Relaxed structures from a DFT study of the CsCl-type RuAl(110) / 7.9 B atoms per nm² / CsCl-type RuAl(110) junction

They can include metastable forms and reference structures, such as a clean host or a free molecule. Learned potentials proposed many of the starting structures, and made any amorphous part.

The stack (Al50B5Ru50), relaxed in r2SCAN under constraints:
105
Lattice="7.3069 0 0 2.4356 8.6113 0 0 0 35" pbc="T T F"
Ru 3.653 0 6.5
Al 6.089 0.861 6.5
Ru 1.218 1.722 6.5
Al 3.653 2.583 6.5
Ru 6.089 3.445 6.5
Al 1.218 4.306 6.5
Ru 3.653 5.167 6.5
Al 6.089 6.028 6.5
Ru 8.525 6.889 6.5
Al 3.653 7.75 6.5
Ru 0 0 8.609
Al 2.436 0.861 8.609
Ru 4.871 1.722 8.609
Al 7.307 2.583 8.609
Ru 2.436 3.445 8.609
Al 4.871 4.306 8.609
Ru 7.307 5.167 8.609
Al 2.436 6.028 8.609
Ru 4.871 6.889 8.609
Al 7.307 7.75 8.609
Ru 3.654 0.001 10.706
Al 6.09 0.862 10.708
Ru 1.218 1.723 10.706
Al 3.654 2.584 10.708
Ru 6.09 3.445 10.706
Al 1.219 4.307 10.708
Ru 3.654 5.168 10.706
Al 6.09 6.029 10.708
Ru 8.525 6.89 10.706
Al 3.654 7.751 10.708
Ru 0.001 0.001 12.828
Al 2.436 0.862 12.803
Ru 4.872 1.723 12.828
Al 7.307 2.584 12.803
Ru 2.436 3.446 12.828
Al 4.872 4.306 12.803
Ru 7.308 5.168 12.828
Al 2.436 6.029 12.803
Ru 4.872 6.89 12.828
Al 7.307 7.751 12.803
Al 6.09 0.862 14.83
Al 3.654 2.584 14.83
Al 1.218 4.306 14.83
Al 6.09 6.029 14.83
Al 3.654 7.751 14.83
Ru 3.654 0.001 15.103
Ru 1.219 1.723 15.103
Ru 6.09 3.446 15.103
Ru 3.654 5.168 15.103
Ru 8.526 6.89 15.103
B 2.446 0.876 16.545
B 7.317 2.598 16.545
B 4.882 4.321 16.545
B 2.446 6.042 16.545
B 7.318 7.765 16.545
Ru 3.673 0.028 17.987
Ru 1.238 1.75 17.987
Ru 6.109 3.473 17.987
Ru 3.673 5.195 17.987
Ru 8.545 6.917 17.987
Al 6.109 0.89 18.26
Al 3.674 2.612 18.26
Al 1.238 4.334 18.26
Al 6.109 6.057 18.26
Al 3.674 7.779 18.26
Ru 0.02 0.028 20.262
Al 2.456 0.89 20.287
Ru 4.891 1.751 20.262
Al 7.327 2.612 20.287
Ru 2.456 3.473 20.262
Al 4.891 4.334 20.287
Ru 7.327 5.195 20.262
Al 2.456 6.056 20.287
Ru 4.891 6.917 20.262
Al 7.327 7.779 20.287
Ru 3.673 0.028 22.384
Al 6.109 0.889 22.382
Ru 1.238 1.75 22.384
Al 3.673 2.611 22.382
Ru 6.109 3.473 22.384
Al 1.238 4.334 22.382
Ru 3.673 5.195 22.384
Al 6.109 6.056 22.382
Ru 8.545 6.917 22.384
Al 3.673 7.778 22.382
Ru 0.02 0.029 24.481
Al 2.456 0.89 24.481
Ru 4.892 1.751 24.481
Al 7.327 2.612 24.481
Ru 2.456 3.473 24.481
Al 4.892 4.334 24.481
Ru 7.327 5.195 24.481
Al 2.456 6.057 24.481
Ru 4.892 6.918 24.481
Al 7.327 7.779 24.481
Ru 3.674 0.029 26.59
Al 6.109 0.89 26.59
Ru 1.238 1.751 26.59
Al 3.674 2.612 26.59
Ru 6.109 3.473 26.59
Al 1.238 4.334 26.59
Ru 3.674 5.195 26.59
Al 6.109 6.057 26.59
Ru 8.545 6.918 26.59
Al 3.674 7.779 26.59

The stack (Al49B5Ru49), relaxed in r2SCAN under constraints:
103
Lattice="7.3069 0 0 2.4356 8.6113 0 0 0 35" pbc="T T F"
Ru 3.653 0 6.5
Al 6.089 0.861 6.5
Ru 1.218 1.722 6.5
Al 3.653 2.583 6.5
Ru 6.089 3.445 6.5
Al 1.218 4.306 6.5
Ru 3.653 5.167 6.5
Al 6.089 6.028 6.5
Ru 8.525 6.889 6.5
Al 3.653 7.75 6.5
Ru 0 0 8.609
Al 2.436 0.861 8.609
Ru 4.871 1.722 8.609
Al 7.307 2.583 8.609
Ru 2.436 3.445 8.609
Al 4.871 4.306 8.609
Ru 7.307 5.167 8.609
Al 2.436 6.028 8.609
Ru 4.871 6.889 8.609
Al 7.307 7.75 8.609
Al 6.09 0.862 10.718
Ru 1.211 1.731 10.692
Al 3.651 2.589 10.701
Ru 6.091 3.447 10.711
Al 1.221 4.305 10.719
Ru 3.653 5.166 10.704
Al 6.092 6.024 10.707
Ru 8.524 6.884 10.709
Al 3.652 7.75 10.705
Ru 6.097 8.609 10.694
Al 2.421 0.867 12.747
Ru 4.857 1.751 12.813
Al 7.311 2.582 12.827
Ru 2.444 3.442 12.829
Al 4.862 4.319 12.833
Ru 7.303 5.157 12.833
Al 2.454 6.02 12.817
Ru 4.885 6.885 12.804
Al 7.315 7.748 12.813
Ru 2.442 8.602 12.824
Al 6.045 0.871 14.804
Ru 3.614 0.02 14.9
Al 1.28 4.384 14.863
Al 6.085 6.008 14.902
Al 3.694 7.698 14.897
Ru 1.219 1.66 14.961
Al 3.641 2.582 14.967
Ru 3.677 5.171 15.008
Ru 8.557 6.933 15.024
Ru 6.094 3.398 15.069
B 7.759 3.001 16.315
B 7.083 7.638 16.302
Al 2.377 0.88 17.14
Ru 4.889 1.352 17.14
B 6.319 2.904 17.144
Ru 2.397 3.379 17.141
Al 4.788 4.441 17.143
Ru 7.339 5.237 17.143
Al 2.497 5.923 17.143
Ru 5.022 6.997 17.142
Al 9.484 8.549 17.118
B 7.76 3.007 17.971
B 7.077 7.629 17.983
Ru 6.096 3.4 19.22
Ru 1.223 1.667 19.328
Al 3.645 2.584 19.31
Ru 3.677 5.172 19.28
Ru 8.554 6.938 19.264
Ru 3.614 0.022 19.385
Al 1.281 4.389 19.417
Al 6.083 6.006 19.377
Al 3.692 7.7 19.374
Al 6.048 0.873 19.462
Ru 7.308 5.165 21.45
Al 2.426 0.867 21.532
Ru 4.861 1.75 21.461
Al 7.309 2.588 21.465
Ru 2.442 3.444 21.454
Al 4.866 4.32 21.457
Al 2.456 6.027 21.474
Ru 4.887 6.888 21.471
Al 7.318 7.753 21.479
Ru 2.442 8.61 21.45
Ru 3.655 0.003 23.566
Al 6.091 0.864 23.566
Ru 1.22 1.726 23.566
Al 3.655 2.587 23.566
Ru 6.091 3.448 23.566
Al 1.22 4.309 23.566
Ru 3.655 5.17 23.566
Al 6.091 6.031 23.566
Ru 8.527 6.892 23.566
Al 3.655 7.753 23.566
Ru 0.002 0.003 25.675
Al 2.438 0.864 25.675
Ru 4.873 1.726 25.675
Al 7.309 2.587 25.675
Ru 2.438 3.448 25.675
Al 4.873 4.309 25.675
Ru 7.309 5.17 25.675
Al 2.438 6.031 25.675
Ru 4.873 6.892 25.675
Al 7.309 7.753 25.675

The stack (Al54B5Ru54), relaxed in r2SCAN under constraints:
113
Lattice="7.3069 0 0 2.4356 8.6113 0 0 0 35" pbc="T T F"
Ru 3.653 0 6.5
Al 6.089 0.861 6.5
Ru 1.218 1.722 6.5
Al 3.653 2.583 6.5
Ru 6.089 3.445 6.5
Al 1.218 4.306 6.5
Ru 3.653 5.167 6.5
Al 6.089 6.028 6.5
Ru 8.525 6.889 6.5
Al 3.653 7.75 6.5
Ru 0 0 8.609
Al 2.436 0.861 8.609
Ru 4.871 1.722 8.609
Al 7.307 2.583 8.609
Ru 2.436 3.445 8.609
Al 4.871 4.306 8.609
Ru 7.307 5.167 8.609
Al 2.436 6.028 8.609
Ru 4.871 6.889 8.609
Al 7.307 7.75 8.609
Ru 3.655 0 10.706
Al 6.104 0.848 10.71
Ru 1.213 1.719 10.709
Al 3.651 2.583 10.695
Ru 6.094 3.441 10.707
Al 1.22 4.304 10.706
Ru 3.649 5.169 10.7
Al 6.079 6.036 10.703
Ru 8.529 6.89 10.717
Al 3.654 7.751 10.715
Al 2.416 0.883 12.803
Ru 4.884 1.715 12.782
Al 7.327 2.577 12.833
Ru 2.434 3.424 12.819
Al 4.848 4.323 12.792
Ru 7.291 5.182 12.793
Al 2.464 6.02 12.821
Ru 4.874 6.915 12.833
Al 7.319 7.754 12.828
Ru 2.46 8.606 12.87
Al 1.234 4.363 14.742
Al 3.697 2.528 14.81
Ru 3.589 0.016 14.936
Al 6.123 0.882 14.855
Ru 6.072 3.417 14.927
Al 6.093 5.993 14.894
Ru 3.67 5.103 15.007
Ru 8.536 6.88 15.039
Al 3.663 7.744 15.001
Ru 1.183 1.916 15.36
B 7.432 8.187 16.316
B 6.675 2.587 16.696
Ru 7.657 4.752 17.034
Ru 4.854 1.6 17.091
Al 2.645 3.366 17.109
Al 5.115 4.324 17.06
Al 2.737 6.05 17.108
Ru 5.115 6.814 17.115
B 7.909 6.788 17.117
Ru 7.308 0.018 17.195
Al 2.488 0.651 17.192
B 0.71 2.219 17.63
B 7.631 8.197 17.966
Ru 6.365 3.148 19.016
Ru 3.807 4.919 19.151
Ru 8.647 6.7 19.168
Al 6.241 5.78 19.252
Al 3.799 7.525 19.279
Ru 1.444 1.516 19.352
Al 3.913 2.381 19.396
Al 1.386 4.118 19.39
Ru 6.193 8.455 19.351
Al 6.294 0.691 19.479
Al 5.069 4.112 21.344
Al 7.491 2.409 21.41
Ru 2.638 3.246 21.404
Ru 7.479 4.98 21.376
Al 2.636 5.814 21.385
Ru 5.063 6.683 21.381
Al 7.497 7.552 21.417
Ru 2.638 8.385 21.429
Al 2.645 0.661 21.525
Ru 5.079 1.547 21.456
Al 6.289 0.651 23.534
Ru 1.395 1.527 23.54
Al 3.833 2.385 23.54
Ru 6.273 3.251 23.515
Al 1.402 4.108 23.51
Ru 3.848 4.961 23.514
Al 6.278 5.827 23.513
Ru 8.723 6.678 23.519
Al 3.856 7.538 23.526
Ru 6.294 8.401 23.545
Al 2.628 0.658 25.623
Ru 5.063 1.519 25.623
Al 7.499 2.38 25.623
Ru 2.628 3.241 25.623
Al 5.063 4.102 25.623
Ru 7.499 4.963 25.623
Al 2.628 5.825 25.623
Ru 5.063 6.686 25.623
Al 7.499 7.547 25.623
Ru 2.628 8.408 25.623
Al 6.281 0.658 27.732
Ru 1.41 1.519 27.732
Al 3.845 2.38 27.732
Ru 6.281 3.241 27.732
Al 1.41 4.102 27.732
Ru 3.845 4.963 27.732
Al 6.281 5.825 27.732
Ru 8.717 6.686 27.732
Al 3.845 7.547 27.732
Ru 6.281 8.408 27.732

The stack (Al49B5Ru49), relaxed in r2SCAN under constraints:
103
Lattice="7.3069 0 0 2.4356 8.6113 0 0 0 35" pbc="T T F"
Ru 3.653 0 6.5
Al 6.089 0.861 6.5
Ru 1.218 1.722 6.5
Al 3.653 2.583 6.5
Ru 6.089 3.445 6.5
Al 1.218 4.306 6.5
Ru 3.653 5.167 6.5
Al 6.089 6.028 6.5
Ru 8.525 6.889 6.5
Al 3.653 7.75 6.5
Ru 0 0 8.609
Al 2.436 0.861 8.609
Ru 4.871 1.722 8.609
Al 7.307 2.583 8.609
Ru 2.436 3.445 8.609
Al 4.871 4.306 8.609
Ru 7.307 5.167 8.609
Al 2.436 6.028 8.609
Ru 4.871 6.889 8.609
Al 7.307 7.75 8.609
Al 6.072 0.877 10.685
Ru 1.216 1.721 10.699
Al 3.654 2.579 10.708
Ru 6.083 3.453 10.696
Al 1.22 4.308 10.709
Ru 3.653 5.169 10.717
Al 6.096 6.025 10.705
Ru 8.53 6.893 10.712
Al 3.665 7.745 10.71
Ru 6.093 8.602 10.711
Ru 7.259 0.014 12.764
Al 2.421 0.851 12.798
Ru 4.847 1.696 12.832
Al 7.265 2.606 12.77
Ru 2.439 3.434 12.815
Al 4.894 4.285 12.819
Ru 7.331 5.179 12.823
Al 2.438 6.025 12.845
Ru 4.904 6.871 12.83
Al 7.322 7.725 12.86
Al 3.571 7.782 14.693
Al 6.069 0.866 14.91
Ru 1.171 1.773 14.878
Al 3.683 2.583 14.908
Al 1.223 4.303 14.9
Al 6.178 5.996 14.935
Ru 6.114 3.453 14.97
Ru 3.711 5.194 15.006
Ru 8.613 6.875 15.136
Ru 6.022 8.584 15.06
B 1.891 0.525 16.259
B 2.434 5.27 16.683
Ru 2.449 3.296 17.042
Al 4.922 4.26 17.048
Al 4.38 6.87 16.999
Ru 7.305 0.089 17.132
B 3.303 0.667 17.104
Ru 4.944 1.759 17.089
Al 7.311 2.717 17.115
Al 7.275 7.755 17.128
Ru 7.454 5.241 17.152
B 1.938 6.66 17.511
B 1.878 0.682 17.929
Ru 3.427 5.393 18.879
Ru 3.506 0.12 19.189
Ru 5.968 3.586 19.215
Al 5.973 1.026 19.309
Ru 1.083 1.891 19.306
Al 3.569 2.743 19.255
Al 8.38 4.416 19.329
Al 5.954 6.106 19.257
Ru 8.349 7.056 19.294
Al 3.447 7.901 19.431
Al 4.728 4.454 21.346
Ru 4.727 7.013 21.343
Ru 7.135 0.153 21.418
Al 2.283 0.996 21.407
Ru 4.705 1.87 21.367
Al 7.13 2.752 21.42
Ru 2.307 3.589 21.362
Ru 7.164 5.326 21.381
Al 2.304 6.155 21.375
Al 7.139 7.903 21.442
Ru 3.501 0.147 23.483
Al 5.936 1.008 23.483
Ru 1.065 1.869 23.483
Al 3.501 2.73 23.483
Ru 5.936 3.591 23.483
Al 8.372 4.452 23.483
Ru 3.501 5.314 23.483
Al 5.936 6.175 23.483
Ru 8.372 7.036 23.483
Al 3.501 7.897 23.483
Ru 7.154 0.147 25.593
Al 2.283 1.008 25.593
Ru 4.719 1.869 25.593
Al 7.154 2.73 25.593
Ru 2.283 3.591 25.593
Al 4.719 4.452 25.593
Ru 7.154 5.314 25.593
Al 2.283 6.175 25.593
Ru 4.719 7.036 25.593
Al 7.154 7.897 25.593

The stack (Al49B5Ru49), relaxed in r2SCAN under constraints:
103
Lattice="7.3069 0 0 2.4356 8.6113 0 0 0 35" pbc="T T F"
Ru 3.653 0 6.5
Al 6.089 0.861 6.5
Ru 1.218 1.722 6.5
Al 3.653 2.583 6.5
Ru 6.089 3.445 6.5
Al 1.218 4.306 6.5
Ru 3.653 5.167 6.5
Al 6.089 6.028 6.5
Ru 8.525 6.889 6.5
Al 3.653 7.75 6.5
Ru 0 0 8.609
Al 2.436 0.861 8.609
Ru 4.871 1.722 8.609
Al 7.307 2.583 8.609
Ru 2.436 3.445 8.609
Al 4.871 4.306 8.609
Ru 7.307 5.167 8.609
Al 2.436 6.028 8.609
Ru 4.871 6.889 8.609
Al 7.307 7.75 8.609
Ru 3.645 0.006 10.695
Al 6.08 0.87 10.698
Ru 1.22 1.722 10.707
Al 3.661 2.579 10.716
Ru 6.088 3.447 10.702
Al 1.22 4.306 10.705
Ru 3.657 5.162 10.712
Al 6.085 6.031 10.714
Ru 8.531 6.888 10.694
Al 3.662 7.745 10.723
Ru 7.282 0.02 12.796
Al 2.435 0.864 12.827
Ru 4.874 1.712 12.84
Al 7.297 2.603 12.813
Ru 2.446 3.448 12.814
Al 4.903 4.296 12.829
Ru 7.325 5.169 12.811
Al 2.453 6.03 12.81
Al 7.285 7.762 12.754
Ru 4.887 6.887 12.859
Al 3.581 7.788 14.818
Al 3.723 2.653 14.87
Al 1.235 4.28 14.9
Al 6.138 5.951 14.933
Ru 8.474 6.901 14.89
Al 6.088 0.849 14.977
Ru 1.192 1.714 14.953
Ru 6.131 3.43 15.02
Ru 3.692 5.21 15.043
Ru 6.044 8.564 15.061
B 2.665 1.423 16.318
B 2.231 5.989 16.307
B 3.101 0.054 17.142
Ru 4.864 1.612 17.149
Al 7.337 2.493 17.147
Ru 2.496 3.428 17.147
Al 4.985 4.119 17.149
Ru 7.535 5.17 17.146
Al 4.486 6.646 17.134
Al 7.444 7.636 17.145
Ru 2.514 8.317 17.145
B 2.656 1.419 17.971
B 2.228 5.981 17.988
Ru 6.035 8.555 19.229
Al 6.086 0.845 19.31
Ru 1.193 1.713 19.345
Ru 6.13 3.423 19.279
Ru 3.688 5.208 19.257
Al 3.722 2.65 19.416
Al 1.23 4.277 19.387
Al 6.136 5.942 19.353
Ru 8.472 6.898 19.406
Al 3.579 7.783 19.467
Ru 4.885 6.888 21.434
Ru 7.285 0.016 21.487
Al 2.433 0.863 21.475
Ru 4.869 1.711 21.452
Al 7.295 2.601 21.487
Ru 2.446 3.448 21.475
Al 4.902 4.298 21.474
Ru 7.325 5.169 21.477
Al 2.454 6.029 21.492
Al 7.286 7.761 21.535
Al 6.088 0.859 23.576
Ru 1.217 1.721 23.576
Al 3.653 2.582 23.576
Ru 6.088 3.443 23.576
Al 1.217 4.304 23.576
Ru 3.653 5.165 23.576
Al 6.088 6.026 23.576
Ru 8.524 6.887 23.576
Al 3.653 7.748 23.576
Ru 6.088 8.61 23.576
Al 2.435 0.859 25.685
Ru 4.87 1.721 25.685
Al 7.306 2.582 25.685
Ru 2.435 3.443 25.685
Al 4.87 4.304 25.685
Ru 7.306 5.165 25.685
Al 2.435 6.026 25.685
Ru 4.87 6.887 25.685
Al 7.306 7.748 25.685
Ru 2.435 8.61 25.685

The stack (Al54B5Ru54), relaxed in r2SCAN under constraints:
113
Lattice="7.3069 0 0 2.4356 8.6113 0 0 0 35" pbc="T T F"
Ru 3.653 0 6.5
Al 6.089 0.861 6.5
Ru 1.218 1.722 6.5
Al 3.653 2.583 6.5
Ru 6.089 3.445 6.5
Al 1.218 4.306 6.5
Ru 3.653 5.167 6.5
Al 6.089 6.028 6.5
Ru 8.525 6.889 6.5
Al 3.653 7.75 6.5
Ru 0 0 8.609
Al 2.436 0.861 8.609
Ru 4.871 1.722 8.609
Al 7.307 2.583 8.609
Ru 2.436 3.445 8.609
Al 4.871 4.306 8.609
Ru 7.307 5.167 8.609
Al 2.436 6.028 8.609
Ru 4.871 6.889 8.609
Al 7.307 7.75 8.609
Ru 3.649 0.001 10.714
Al 6.094 0.856 10.699
Ru 1.221 1.724 10.702
Al 3.651 2.588 10.71
Ru 6.086 3.444 10.712
Al 8.516 4.312 10.692
Ru 3.653 5.169 10.712
Al 6.09 6.028 10.711
Ru 8.53 6.886 10.706
Al 3.657 7.75 10.705
Ru 0.023 0.002 12.811
Al 2.418 0.881 12.829
Ru 4.889 1.714 12.806
Al 7.331 2.562 12.82
Ru 2.4 3.472 12.804
Al 4.844 4.32 12.83
Ru 7.303 5.155 12.817
Al 2.446 6.023 12.841
Ru 4.869 6.884 12.832
Al 7.322 7.739 12.798
Al 3.588 2.614 14.72
Al 6.165 0.883 14.864
Al 8.504 4.322 14.917
Al 6.094 6.065 14.865
Ru 8.532 6.902 14.93
Al 3.617 7.69 14.874
Ru 3.638 0.052 14.971
Ru 6.053 3.432 14.953
Ru 1.28 1.701 15.165
Ru 3.69 5.07 15.191
B 2.319 0.196 16.582
B 5.342 4.441 16.603
Al 7.523 8.088 16.817
Al 4.277 2.044 17.111
Al 7.032 2.643 17.075
Ru 7.154 5.293 17.053
Al 2.23 6.175 17.103
Ru 0.11 0.062 17.168
Ru 2.159 3.561 17.178
Ru 4.744 6.791 17.155
B 1.794 1.546 17.496
B 3.924 4.588 17.528
B 6.45 6.943 18.102
Ru 3.23 0.265 18.813
Ru 5.513 3.602 18.895
Ru 8.079 7.082 19.191
Al 5.724 1.017 19.282
Ru 0.77 1.903 19.255
Al 8.034 4.453 19.324
Ru 3.158 5.345 19.289
Al 3.114 2.82 19.436
Al 3.271 7.89 19.421
Al 5.481 6.046 19.627
Ru 4.402 1.863 21.311
Ru 6.844 0.169 21.397
Al 1.977 1.036 21.392
Al 6.804 2.746 21.408
Ru 1.924 3.622 21.442
Al 4.375 4.426 21.438
Ru 6.847 5.306 21.439
Al 6.848 7.909 21.387
Al 1.943 6.205 21.459
Ru 4.385 7.07 21.496
Ru 3.178 0.163 23.507
Al 5.605 1.027 23.511
Ru 0.741 1.888 23.528
Al 3.188 2.735 23.508
Ru 5.61 3.597 23.52
Ru 3.179 5.331 23.541
Ru 8.037 7.059 23.533
Al 8.049 4.468 23.561
Al 5.622 6.18 23.553
Al 3.154 7.932 23.557
Ru 6.827 0.162 25.629
Al 1.955 1.024 25.629
Ru 4.391 1.885 25.629
Al 6.827 2.746 25.629
Ru 1.955 3.607 25.629
Al 4.391 4.468 25.629
Ru 6.827 5.329 25.629
Al 1.955 6.19 25.629
Ru 4.391 7.051 25.629
Al 6.827 7.913 25.629
Ru 3.173 0.162 27.738
Al 5.609 1.024 27.738
Ru 0.738 1.885 27.738
Al 3.173 2.746 27.738
Ru 5.609 3.607 27.738
Al 8.045 4.468 27.738
Ru 3.173 5.329 27.738
Al 5.609 6.19 27.738
Ru 8.045 7.051 27.738
Al 3.173 7.913 27.738

The stack (Al53B5Ru53), relaxed in r2SCAN under constraints:
111
Lattice="7.3069 0 0 2.4356 8.6113 0 0 0 35" pbc="T T F"
Ru 3.653 0 6.5
Al 6.089 0.861 6.5
Ru 1.218 1.722 6.5
Al 3.653 2.583 6.5
Ru 6.089 3.445 6.5
Al 1.218 4.306 6.5
Ru 3.653 5.167 6.5
Al 6.089 6.028 6.5
Ru 8.525 6.889 6.5
Al 3.653 7.75 6.5
Ru 0 0 8.609
Al 2.436 0.861 8.609
Ru 4.871 1.722 8.609
Al 7.307 2.583 8.609
Ru 2.436 3.445 8.609
Al 4.871 4.306 8.609
Ru 7.307 5.167 8.609
Al 2.436 6.028 8.609
Ru 4.871 6.889 8.609
Al 7.307 7.75 8.609
Al 6.11 0.843 10.705
Ru 1.218 1.715 10.709
Al 3.654 2.582 10.69
Ru 6.092 3.445 10.706
Al 1.223 4.301 10.689
Ru 3.645 5.175 10.708
Al 6.079 6.037 10.695
Ru 8.531 6.89 10.727
Al 3.641 7.76 10.71
Ru 6.09 8.608 10.713
Al 2.412 0.882 12.815
Ru 4.89 1.697 12.763
Al 7.332 2.563 12.805
Ru 2.434 3.437 12.806
Al 4.846 4.324 12.793
Ru 7.31 5.18 12.771
Ru 4.854 6.923 12.806
Al 2.447 6.039 12.873
Al 7.324 7.738 12.852
Ru 2.448 8.599 12.911
Al 3.708 2.542 14.727
Al 1.246 4.379 14.718
Al 6.072 5.967 14.759
Al 6.073 0.847 14.891
Ru 6.125 3.412 14.874
Ru 6.046 8.602 14.938
Al 3.631 7.733 15.021
Ru 3.661 5.142 15.055
Ru 1.173 1.845 15.319
Ru 8.437 6.924 15.328
B 6.733 2.437 16.632
B 7.162 8.251 16.688
Ru 4.755 1.762 16.911
Al 2.749 3.403 16.986
Al 5.274 4.262 16.979
Ru 5.393 6.689 17.021
Al 2.463 0.529 17.097
Ru 7.822 4.669 17.053
Al 2.731 6.18 17.22
B 7.692 6.767 17.442
Ru 6.973 0.219 17.479
B 0.876 2.205 17.511
Ru 6.566 2.789 18.873
Ru 6.839 8.282 18.874
Ru 4.027 4.819 19.017
Al 6.548 5.619 19.127
Al 4.203 7.411 19.143
Ru 1.614 1.333 19.231
Al 4.038 2.23 19.237
Al 1.583 3.982 19.276
B 6.613 0.597 19.576
Ru 5.374 1.31 21.14
Al 2.952 0.459 21.248
Ru 2.872 3.075 21.218
Al 5.291 3.908 21.176
Ru 7.698 4.784 21.24
Al 2.885 5.646 21.217
Ru 5.329 6.516 21.168
Al 7.739 7.36 21.194
Ru 2.854 8.239 21.15
Al 7.736 2.232 21.284
Al 6.529 0.475 23.319
Ru 1.658 1.322 23.325
Al 4.091 2.199 23.32
Ru 6.512 3.064 23.327
Al 1.671 3.915 23.338
Ru 4.105 4.783 23.317
Al 6.514 5.667 23.339
Ru 8.965 6.502 23.285
Al 4.104 7.354 23.317
Ru 6.543 8.233 23.321
Al 2.876 0.475 25.417
Ru 5.312 1.336 25.417
Al 7.748 2.197 25.417
Ru 2.876 3.058 25.417
Al 5.312 3.919 25.417
Ru 7.748 4.78 25.417
Al 2.876 5.641 25.417
Ru 5.312 6.502 25.417
Al 7.748 7.364 25.417
Ru 2.876 8.225 25.417
Al 6.53 0.475 27.526
Ru 1.658 1.336 27.526
Al 4.094 2.197 27.526
Ru 6.53 3.058 27.526
Al 1.658 3.919 27.526
Ru 4.094 4.78 27.526
Al 6.53 5.641 27.526
Ru 8.965 6.502 27.526
Al 4.094 7.364 27.526
Ru 6.53 8.225 27.526

The stack (Al53B5Ru53), relaxed in r2SCAN under constraints:
111
Lattice="7.3069 0 0 2.4356 8.6113 0 0 0 35" pbc="T T F"
Ru 3.653 0 6.5
Al 6.089 0.861 6.5
Ru 1.218 1.722 6.5
Al 3.653 2.583 6.5
Ru 6.089 3.445 6.5
Al 1.218 4.306 6.5
Ru 3.653 5.167 6.5
Al 6.089 6.028 6.5
Ru 8.525 6.889 6.5
Al 3.653 7.75 6.5
Ru 0 0 8.609
Al 2.436 0.861 8.609
Ru 4.871 1.722 8.609
Al 7.307 2.583 8.609
Ru 2.436 3.445 8.609
Al 4.871 4.306 8.609
Ru 7.307 5.167 8.609
Al 2.436 6.028 8.609
Ru 4.871 6.889 8.609
Al 7.307 7.75 8.609
Ru 3.651 0.014 10.72
Al 6.081 0.866 10.688
Ru 1.222 1.728 10.725
Al 3.66 2.583 10.707
Ru 6.089 3.437 10.727
Al 1.22 4.305 10.672
Ru 3.659 5.162 10.715
Al 6.088 6.029 10.69
Ru 8.523 6.889 10.712
Al 3.657 7.75 10.682
Ru 7.308 0.023 12.768
Ru 4.876 1.716 12.849
Ru 2.406 3.446 12.797
Al 4.872 4.296 12.845
Ru 7.322 5.132 12.776
Al 2.45 6.033 12.812
Ru 4.878 6.907 12.796
Al 7.298 7.75 12.814
Al 2.435 0.864 12.877
Al 7.296 2.579 12.888
Al 3.592 2.592 14.73
Al 6.13 6 14.703
Al 3.595 7.776 14.747
Al 6.115 0.79 14.806
Al 1.237 4.341 14.864
Ru 8.473 6.906 14.93
Ru 3.776 5.199 15.05
Ru 1.202 1.746 15.213
Ru 6.057 8.574 15.343
Ru 6.024 3.328 15.378
B 2.417 1.052 16.907
Al 4.7 1.651 16.907
B 6.97 1.883 16.908
Ru 2.719 3.38 16.907
B 7.846 3.373 16.907
B 4.824 4.5 16.907
Ru 7.075 5.404 16.907
Al 2.267 5.911 16.907
Al 4.864 6.886 16.907
B 7.769 7.62 16.907
Ru 2.453 8.471 16.907
Ru 6.024 3.328 18.436
Ru 6.056 8.575 18.472
Ru 1.201 1.746 18.602
Ru 3.776 5.199 18.764
Ru 8.473 6.906 18.884
Al 6.115 0.79 19.008
Al 1.236 4.34 18.951
Al 3.592 2.592 19.084
Al 6.131 6 19.112
Al 3.595 7.776 19.067
Al 2.435 0.864 20.937
Al 7.296 2.579 20.926
Ru 7.308 0.023 21.046
Ru 4.876 1.716 20.965
Ru 2.405 3.446 21.017
Al 4.872 4.296 20.969
Ru 7.322 5.132 21.038
Al 2.45 6.032 21.002
Ru 4.878 6.907 21.018
Al 7.298 7.75 21
Ru 3.651 0.014 23.094
Al 6.081 0.866 23.126
Ru 1.222 1.728 23.089
Al 3.66 2.583 23.107
Ru 6.089 3.437 23.087
Al 1.22 4.305 23.142
Ru 3.659 5.162 23.099
Al 6.088 6.029 23.124
Ru 8.523 6.889 23.102
Al 3.657 7.75 23.132
Ru 0 0 25.204
Al 2.436 0.861 25.204
Ru 4.871 1.722 25.204
Al 7.307 2.584 25.204
Ru 2.436 3.445 25.204
Al 4.871 4.306 25.204
Ru 7.307 5.167 25.204
Al 2.436 6.028 25.204
Ru 4.871 6.889 25.204
Al 7.307 7.75 25.204
Ru 3.653 0 27.314
Al 6.089 0.861 27.314
Ru 1.218 1.722 27.314
Al 3.653 2.584 27.314
Ru 6.089 3.445 27.314
Al 1.218 4.306 27.314
Ru 3.653 5.167 27.314
Al 6.089 6.028 27.314
Ru 8.525 6.889 27.314
Al 3.653 7.75 27.314
